Relaxed structures: P21/c La2Si2O7(001) on Cmce Bi2TeO6(110)

1 cell of La2Si2O7(001) on 1 of Bi2TeO6(110), with [100] along [001]; the film is strained by −0.9% and −0.9% in the plane and +0.9% along its normal. The learned potential PET-MAD placed the film on the substrate, for up to three pairs of terminations. DFT then relaxed up to 6 Å on each side of the interface, with the rest of the substrate held and the rest of the film rigid, and the same atoms of each slab alone.

The interface (16 Bi, 12 La, 90 O, 12 Si and 8 Te atoms), relaxed in r2SCAN+rVV10:
138
Lattice="5.3732 0 0 0 8.6704 0 0 0 56" pbc="T T F"
O 2.069 2.258 7.16
Bi 0.202 5.498 8.156
O 2.377 4.639 8.504
O 1.411 7.132 8.637
O 4.197 7.064 8.729
Te 2.682 2.768 8.778
O 4.456 3.376 9.397
Bi 5.365 0.052 9.491
O 3.104 1.069 9.486
Bi 2.726 6.433 10.247
O 1.537 2.81 10.331
O 0.316 5.338 10.443
Te 5.364 3.627 11.205
O 1.328 8.023 11.195
O 4.079 8.047 11.216
O 4.959 1.91 11.789
Bi 2.761 0.972 12.015
O 3.84 4.432 12.124
O 1.137 3.815 12.733
Bi 0.07 7.273 12.911
O 2.293 6.258 13.203
O 1.343 0.172 13.773
O 4.03 0.208 13.761
Te 2.687 4.525 13.767
O 3.08 2.793 14.33
Bi 5.321 1.828 14.643
O 4.03 5.36 14.905
O 1.343 4.52 15.178
Bi 2.635 8.051 15.439
O 0.393 7.087 15.753
O 1.343 1.001 16.322
O 4.03 1.037 16.31
Te 0 5.354 16.316
O 4.98 3.622 16.88
Bi 2.739 2.657 17.193
O 4.03 6.189 17.454
O 1.343 5.349 17.728
Bi 0.052 0.21 17.989
O 2.293 7.916 18.302
O 1.343 1.83 18.872
O 4.03 1.866 18.86
Te 2.687 6.183 18.866
O 3.08 4.451 19.429
Bi 5.321 3.486 19.743
O 4.03 7.018 20.004
O 1.343 6.178 20.277
Bi 2.635 1.039 20.539
O 0.393 0.074 20.852
O 1.343 2.659 21.421
O 4.03 2.695 21.41
Te 0 7.012 21.416
O 4.98 5.28 21.979
Bi 2.786 4.321 22.341
O 3.95 7.844 22.492
O 1.229 7.07 22.949
Bi 0.07 1.867 23.039
O 2.306 0.901 23.459
O 4.058 3.482 23.94
O 1.38 3.412 23.991
Te 2.697 7.827 23.985
O 3.124 6.099 24.505
O 4.173 0.033 25.033
Bi 0.034 5.075 25.028
Bi 2.704 2.659 25.574
O 1.608 7.938 25.633
O 0.543 1.639 26.286
O 1.471 4.198 26.55
O 4.084 4.2 26.498
Te 5.323 8.544 26.529
O 5.085 6.734 26.867
Bi 2.821 5.739 27.496
O 4.5 0.44 28.09
La 0.162 3.02 28.51
O 4.17 4.968 28.984
O 1.677 4.696 29.228
O 3.297 2.639 29.609
Si 3.054 4.205 29.93
O 0.551 1.877 30.606
La 3.636 0.543 30.79
O 4.868 7.145 31.061
O 2.354 7.22 31.241
O 3.35 4.721 31.421
Si 3.626 6.326 31.721
Si 0.79 1.912 32.222
O 2.154 1.131 32.643
O 0.766 3.413 32.832
O 4.926 1.026 32.852
La 0.835 7.478 33.113
O 3.885 6.437 33.299
Si 0.945 4.018 34.342
O 1.302 5.577 34.294
La 3.571 1.419 35.019
O 2.185 3.376 35.175
O 4.971 3.782 35.23
O 2.12 8.118 35.307
O 4.907 7.712 35.363
La 3.521 5.756 35.52
Si 0.771 8.358 36.189
O 0.385 1.239 36.254
O 3.154 2.035 37.354
La 0.877 3.148 37.406
O 2.153 5.365 37.546
O 0.936 7.757 37.689
O 4.937 5.455 37.793
Si 0.93 6.23 38.225
Si 3.43 1.95 38.939
O 4.798 2.724 39.37
O 3.426 0.422 39.471
O 2.209 2.814 39.621
La 3.483 5.036 39.759
O 1.203 6.143 39.81
O 3.976 6.94 40.915
Si 3.59 8.492 40.972
La 0.839 2.427 41.644
O 4.826 0.471 41.797
O 2.239 0.063 41.853
O 4.759 4.398 41.935
O 2.171 4.802 41.99
La 0.788 6.76 42.144
Si 3.409 4.157 42.817
O 3.026 2.605 42.879
O 0.339 2.034 44.04
La 3.558 0.742 44.074
O 4.854 7.089 44.212
O 3.575 4.742 44.328
O 2.244 7.048 44.312
Si 3.576 6.275 44.822
Si 0.65 1.824 45.623
O 2.001 0.942 45.839
O 4.889 0.745 46.129
La 0.858 7.481 46.217
O 0.633 3.251 46.404
O 3.692 6.421 46.433
O 0.969 5.612 47.669
Si 0.964 3.945 47.846
O 2.426 3.556 48.357
La 3.689 5.268 48.484
O 5.144 3.715 48.896

The strained slab of P21/c La2Si2O7(001) alone (12 La, 42 O and 12 Si atoms), relaxed in r2SCAN+rVV10:
66
Lattice="5.3732 0 0 0 8.6704 0 0 0 34.56" pbc="T T F"
O 4.617 4.539 6.945
La 0.715 3.002 7.394
O 1.976 4.73 7.481
Si 3.427 4.306 7.998
O 3.403 2.637 8.165
O 0.702 1.837 9.438
O 3.761 4.986 9.446
La 3.536 0.757 9.668
O 4.868 7.49 9.74
O 2.388 7.292 10.044
Si 3.741 6.406 10.248
Si 0.819 1.982 11.053
O 0.818 3.52 11.542
O 2.154 1.199 11.552
O 4.92 1.151 11.655
O 4.061 6.179 11.823
La 0.823 7.495 11.815
Si 0.967 4.09 13.073
O 1.352 5.645 13.056
La 3.587 1.458 13.726
O 2.201 3.416 13.882
O 4.987 3.822 13.936
O 2.136 8.158 14.014
O 4.923 7.752 14.07
La 3.537 5.796 14.227
Si 0.787 8.398 14.896
O 0.401 1.279 14.96
O 3.17 2.074 16.061
La 0.893 3.188 16.113
O 2.169 5.405 16.253
O 0.952 7.796 16.396
O 4.952 5.494 16.5
Si 0.946 6.269 16.932
Si 3.446 1.99 17.645
O 4.814 2.764 18.076
O 3.442 0.461 18.178
O 2.225 2.853 18.327
La 3.499 5.075 18.466
O 1.219 6.183 18.517
O 3.992 6.98 19.621
Si 3.605 8.532 19.679
La 0.855 2.466 20.35
O 4.842 0.511 20.504
O 2.255 0.102 20.56
O 4.775 4.438 20.641
O 2.187 4.841 20.697
La 0.803 6.8 20.851
Si 3.425 4.197 21.524
O 3.042 2.645 21.586
O 0.355 2.074 22.747
La 3.573 0.782 22.781
O 4.87 7.128 22.919
O 3.591 4.782 23.035
O 2.26 7.088 23.019
Si 3.592 6.314 23.529
Si 0.666 1.863 24.33
O 2.017 0.981 24.546
O 4.905 0.784 24.836
La 0.874 7.52 24.924
O 0.648 3.291 25.111
O 3.707 6.46 25.14
O 0.985 5.652 26.376
Si 0.98 3.984 26.553
O 2.442 3.596 27.064
La 3.705 5.307 27.191
O 5.16 3.754 27.603

The interface (16 Bi, 12 La, 90 O, 12 Si and 8 Te atoms), relaxed in r2SCAN+rVV10:
138
Lattice="5.3732 0 0 0 8.6704 0 0 0 56" pbc="T T F"
O 3.793 2.498 7.255
O 2.167 4.553 8.102
Bi 0.046 5.441 8.066
O 1.271 7.091 8.5
O 4.05 7.051 8.606
Te 2.697 2.815 8.669
Bi 5.258 0.024 9.351
O 2.835 1.089 9.416
O 0.895 2.756 9.622
O 3.68 3.693 10.045
Bi 2.614 6.435 10.136
O 0.282 5.318 10.288
Te 5.331 3.627 11.122
O 1.255 8.027 11.063
O 3.987 8.032 11.101
O 4.993 1.924 11.801
Bi 2.712 0.974 11.925
O 1.556 3.71 12.244
O 4.268 4.586 12.412
Bi 0.028 7.266 12.801
O 2.293 6.258 13.095
O 1.343 0.172 13.664
O 4.03 0.208 13.652
Te 2.687 4.525 13.658
O 3.08 2.793 14.222
Bi 5.321 1.828 14.535
O 4.03 5.36 14.797
O 1.343 4.52 15.07
Bi 2.635 8.051 15.331
O 0.393 7.087 15.645
O 1.343 1.001 16.214
O 4.03 1.037 16.202
Te 0 5.354 16.208
O 4.98 3.622 16.771
Bi 2.739 2.657 17.085
O 4.03 6.189 17.346
O 1.343 5.349 17.619
Bi 0.052 0.21 17.881
O 2.293 7.916 18.194
O 1.343 1.83 18.764
O 4.03 1.866 18.752
Te 2.687 6.183 18.758
O 3.08 4.451 19.321
Bi 5.321 3.486 19.634
O 4.03 7.018 19.896
O 1.343 6.178 20.169
Bi 2.635 1.039 20.43
O 0.393 0.074 20.744
O 1.343 2.659 21.313
O 4.03 2.695 21.301
Te 0 7.012 21.307
O 4.98 5.28 21.87
Bi 2.784 4.322 22.231
O 3.955 7.848 22.387
O 1.232 7.068 22.838
Bi 0.069 1.867 22.932
O 2.306 0.901 23.349
O 4.055 3.482 23.833
O 1.377 3.415 23.876
Te 2.697 7.828 23.876
O 3.117 6.1 24.4
O 4.166 0.035 24.933
Bi 0.032 5.079 24.919
Bi 2.701 2.666 25.462
O 1.606 7.938 25.524
O 0.535 1.641 26.171
O 1.467 4.206 26.423
O 4.083 4.202 26.399
Te 5.325 8.543 26.421
O 5.086 6.733 26.759
Bi 2.824 5.748 27.388
O 4.526 0.43 28
La 0.159 3.017 28.393
O 4.179 4.993 28.896
O 1.687 4.675 29.077
O 3.338 2.651 29.514
Si 3.056 4.213 29.814
O 0.619 1.904 30.497
La 3.583 0.563 30.7
O 2.231 7.288 30.884
O 4.72 7.108 31.244
O 3.24 4.736 31.316
Si 3.344 6.352 31.632
Si 0.756 1.954 32.121
O 2.091 1.141 32.614
O 4.853 1.101 32.699
O 0.773 3.453 32.737
La 0.819 7.544 33.035
O 3.035 6.484 33.201
Si 0.642 4.072 34.245
O 0.277 5.631 34.193
La 3.393 1.473 34.926
O 4.779 3.43 35.083
O 1.993 3.837 35.137
O 4.844 8.173 35.215
O 2.057 7.767 35.27
La 3.443 5.811 35.427
Si 0.82 8.413 36.096
O 1.206 1.294 36.161
O 3.81 2.089 37.261
La 0.714 3.203 37.313
O 4.811 5.42 37.453
O 0.655 7.811 37.596
O 2.028 5.509 37.7
Si 0.661 6.284 38.133
Si 3.534 2.005 38.846
O 2.166 2.779 39.277
O 3.538 0.476 39.378
O 4.755 2.868 39.528
La 3.481 5.09 39.666
O 0.388 6.198 39.717
O 2.989 6.995 40.822
Si 3.375 8.546 40.879
La 0.752 2.481 41.551
O 2.138 0.525 41.704
O 4.725 0.117 41.761
O 2.205 4.453 41.842
O 4.793 4.856 41.897
La 0.803 6.815 42.051
Si 3.556 4.212 42.724
O 3.939 2.66 42.786
O 1.252 2.089 43.947
La 3.407 0.797 43.981
O 2.11 7.143 44.12
O 3.389 4.797 44.236
O 4.72 7.103 44.219
Si 3.388 6.329 44.729
Si 0.941 1.878 45.531
O 4.963 0.996 45.746
O 2.075 0.799 46.036
La 0.733 7.535 46.124
O 0.958 3.306 46.311
O 3.273 6.475 46.34
O 0.622 5.667 47.576
Si 0.627 3.999 47.754
O 4.538 3.611 48.265
La 3.275 5.322 48.391
O 1.82 3.769 48.803

The interface (16 Bi, 12 La, 90 O, 12 Si and 8 Te atoms), relaxed in r2SCAN+rVV10:
138
Lattice="5.3732 0 0 0 8.6704 0 0 0 56" pbc="T T F"
O 2.069 2.258 7.481
Bi 0.202 5.498 8.477
O 2.377 4.639 8.824
O 1.411 7.132 8.957
O 4.197 7.064 9.05
Te 2.682 2.768 9.099
O 4.456 3.376 9.717
Bi 5.365 0.052 9.811
O 3.104 1.069 9.806
Bi 2.726 6.433 10.567
O 1.537 2.81 10.652
O 0.316 5.338 10.764
Te 5.364 3.627 11.525
O 1.328 8.023 11.516
O 4.079 8.047 11.536
O 4.959 1.91 12.109
Bi 2.761 0.972 12.335
O 3.84 4.432 12.444
O 1.137 3.815 13.053
Bi 0.07 7.273 13.231
O 2.293 6.258 13.524
O 1.343 0.172 14.093
O 4.03 0.208 14.081
Te 2.687 4.525 14.087
O 3.08 2.793 14.65
Bi 5.321 1.828 14.964
O 4.03 5.36 15.225
O 1.343 4.52 15.498
Bi 2.635 8.051 15.76
O 0.393 7.087 16.073
O 1.343 1.001 16.643
O 4.03 1.037 16.631
Te 0 5.354 16.637
O 4.98 3.622 17.2
Bi 2.739 2.657 17.514
O 4.03 6.189 17.775
O 1.343 5.349 18.048
Bi 0.052 0.21 18.309
O 2.293 7.916 18.623
O 1.343 1.83 19.192
O 4.03 1.866 19.18
Te 2.687 6.183 19.186
O 3.08 4.451 19.75
Bi 5.321 3.486 20.063
O 4.03 7.018 20.325
O 1.343 6.178 20.598
Bi 2.635 1.039 20.859
O 0.393 0.074 21.173
O 1.343 2.659 21.742
O 4.03 2.695 21.73
Te 0 7.012 21.736
O 4.98 5.28 22.299
Bi 2.805 4.314 22.673
O 4.002 7.861 22.853
O 1.307 7.041 23.197
Bi 0.066 1.842 23.34
O 2.332 0.919 23.754
O 1.358 3.375 24.344
O 4.062 3.481 24.271
Te 2.685 7.848 24.315
O 3.149 6.127 24.849
Bi 0.117 5.049 25.285
O 4.192 0.064 25.398
O 1.495 7.924 25.843
Bi 2.728 2.677 25.972
O 4.239 4.202 26.815
O 1.51 4.262 26.821
O 0.758 1.532 27.025
Te 5.259 8.56 26.958
O 5.229 6.758 27.392
Bi 2.916 5.818 27.58
O 4.04 0.509 28.225
La 5.325 3.086 29.036
O 3.033 4.246 29.098
O 2.63 6.643 29.838
O 0.651 4.886 30.012
Si 2.208 5.144 30.252
O 0.025 7.908 30.777
La 3.143 8.649 30.822
O 1.699 2.2 31.014
O 4.269 2.33 31.015
Si 2.945 2.979 31.736
O 2.794 4.607 31.661
Si 0.269 7.577 32.328
O 1.66 8.291 32.807
O 0.218 6.038 32.851
O 4.407 8.396 33.056
La 0.306 1.875 33.169
O 3.071 2.589 33.281
O 0.661 3.834 34.278
Si 0.35 5.408 34.351
La 2.976 7.986 35.042
O 1.589 6.029 35.198
O 1.525 1.286 35.33
O 4.376 5.622 35.252
O 4.312 1.692 35.386
La 2.926 3.648 35.543
Si 0.175 1.046 36.212
O 5.163 8.165 36.277
La 0.282 6.257 37.429
O 2.559 7.37 37.377
O 1.558 4.04 37.569
O 0.341 1.648 37.712
O 4.341 3.95 37.816
Si 0.335 3.175 38.248
Si 2.835 7.454 38.962
O 4.203 6.681 39.393
O 2.831 0.313 39.494
O 1.614 6.591 39.644
O 0.608 3.261 39.833
La 2.888 4.369 39.782
O 3.381 2.464 40.938
Si 2.994 0.913 40.995
La 0.244 6.978 41.666
O 4.231 0.263 41.82
O 1.644 0.671 41.876
O 1.576 4.603 42.013
O 4.163 5.007 41.958
La 0.192 2.644 42.167
Si 2.813 5.247 42.84
O 2.43 6.799 42.902
O 5.267 7.726 44.031
La 2.901 0.053 44.062
O 4.154 2.259 44.111
O 1.531 2.36 44.309
O 2.966 4.624 44.339
Si 2.907 3.074 44.825
Si 0.11 7.582 45.62
O 0.27 6.035 46.066
O 1.431 8.44 46.103
La 0.106 2.166 46.296
O 4.234 8.402 46.306
O 3.103 2.732 46.371
O 0.344 3.9 47.607
Si 5.342 5.455 47.612
O 3.766 5.731 47.871
La 2.673 7.521 48
O 0.827 6.459 48.566

The strained slab of P21/c La2Si2O7(001) alone (12 La, 42 O and 12 Si atoms), relaxed in r2SCAN+rVV10:
66
Lattice="5.3732 0 0 0 8.6704 0 0 0 33.6" pbc="T T F"
O 2.51 4.217 6.726
La 0.637 3.271 7.484
O 4.874 5.044 7.599
Si 3.274 5.233 7.744
O 2.826 6.772 7.748
O 0.088 7.918 9.018
O 4.387 2.297 9.1
La 3.11 8.49 9.082
O 2.844 4.588 9.244
O 1.816 2.164 9.335
Si 3.115 3.077 9.783
Si 0.306 7.565 10.562
O 0.242 6.01 11.041
O 1.693 8.263 11.071
O 4.44 8.379 11.291
La 0.302 1.907 11.356
O 3.346 2.985 11.372
O 0.752 3.837 12.489
Si 0.397 5.405 12.555
La 3.021 8.001 13.235
O 4.421 5.638 13.445
O 1.634 6.044 13.391
O 1.57 1.302 13.523
O 4.357 1.708 13.579
La 2.97 3.664 13.736
Si 0.22 1.062 14.405
O 5.208 8.181 14.47
La 0.327 6.272 15.622
O 2.603 7.385 15.57
O 1.603 4.055 15.762
O 0.386 1.663 15.905
O 4.386 3.965 16.009
Si 0.38 3.19 16.441
Si 2.88 7.47 17.154
O 4.248 6.696 17.585
O 2.876 0.328 17.687
O 1.659 6.606 17.837
O 0.653 3.276 18.026
La 2.933 4.384 17.975
O 3.425 2.48 19.131
Si 3.039 0.928 19.188
La 0.289 6.993 19.859
O 4.276 0.279 20.013
O 1.689 0.687 20.069
O 1.621 4.618 20.206
O 4.208 5.022 20.151
La 0.237 2.66 20.36
Si 2.858 5.263 21.033
O 2.475 6.815 21.095
O 5.312 7.742 22.224
La 2.946 0.068 22.255
O 4.199 2.274 22.304
O 1.576 2.375 22.502
O 3.011 4.639 22.532
Si 2.952 3.09 23.018
Si 0.155 7.597 23.813
O 0.315 6.051 24.259
O 1.476 8.455 24.296
La 0.151 2.181 24.489
O 4.279 8.417 24.499
O 3.148 2.747 24.564
O 0.389 3.916 25.8
Si 0.014 5.47 25.805
O 3.811 5.747 26.064
La 2.718 7.536 26.193
O 0.872 6.474 26.759
